Relaxed point defects in Ti3MoC3 (Cmcm)

Each is one defect in a periodic cell, named by the atoms that it adds and removes. Nearby atoms may have rearranged, and its site needn't be the most stable one. Unless it was free, the lattice is the bulk crystal's, which may come from another functional.

One interstitial C atom (C31Mo10Ti30), relaxed in r2SCAN with the lattice free:
71
Lattice="8.6171 0 0 21.5428 4.2411 -8.6526 -21.5428 4.2484 12.9824" pbc="T T T"
C 15.083 3.182 -5.416
C 19.377 3.182 -5.416
Ti 21.539 3.212 -5.408
Mo 17.23 3.328 -5.409
Ti 12.921 5.241 -3.252
C 12.921 3.123 -3.247
Ti 10.859 3.161 -3.249
Ti 14.984 3.161 -3.249
Mo 17.23 5.161 -3.24
C 15.085 5.3 -3.243
C 19.375 5.3 -3.243
Ti 6.554 1.089 -1.084
C 8.613 1.149 -1.09
Ti 10.672 1.089 -1.084
C 6.469 3.194 -1.077
C 10.757 3.194 -1.077
Ti 12.921 3.238 -1.078
Mo 8.613 3.331 -1.14
Ti 10.858 5.333 -1.078
Ti 14.985 5.333 -1.078
C 12.921 5.366 -1.078
Ti -0.004 1.004 1.071
Mo 4.304 0.964 1.13
C 2.163 1.063 1.063
C 6.445 1.063 1.063
C 4.304 3.137 1.082
Ti 2.222 3.166 1.07
Ti 6.386 3.166 1.07
Ti 4.304 5.266 1.099
C 6.462 5.315 1.065
Mo 8.613 5.298 1.148
C 10.764 5.315 1.065
C 8.613 7.411 1.072
Ti -2.078 1.069 3.243
C -0.004 1.061 3.242
Ti 2.07 1.069 3.243
C -2.159 3.17 3.243
Mo -0.004 3.177 3.229
C 2.151 3.17 3.243
Ti 4.304 3.255 3.241
C -0.004 5.305 3.243
Ti 2.159 5.318 3.242
Ti 6.45 5.318 3.242
C 4.304 5.357 3.239
Ti 8.613 7.433 3.238
C 2.177 7.456 3.248
Mo 4.304 7.488 3.223
C 6.431 7.456 3.248
Mo -0.004 5.289 5.329
C -4.313 3.133 5.406
Ti -6.392 3.158 5.41
Ti -2.234 3.158 5.41
Ti -4.313 5.263 5.385
C -2.158 5.314 5.414
C 2.149 5.314 5.414
Ti -2.092 7.433 5.412
C -0.004 7.4 5.407
Ti 2.083 7.433 5.412
C -10.763 3.2 7.561
C -6.48 3.2 7.561
Mo -8.621 3.302 7.606
Ti -4.313 3.25 7.559
Ti -6.375 5.339 7.559
Ti -2.251 5.339 7.559
C -4.313 5.377 7.564
Ti -15.014 3.196 9.722
Ti -10.846 3.196 9.722
Mo -8.621 5.187 9.71
Ti -12.93 5.271 9.739
C -10.769 5.316 9.735
C -6.474 5.316 9.735
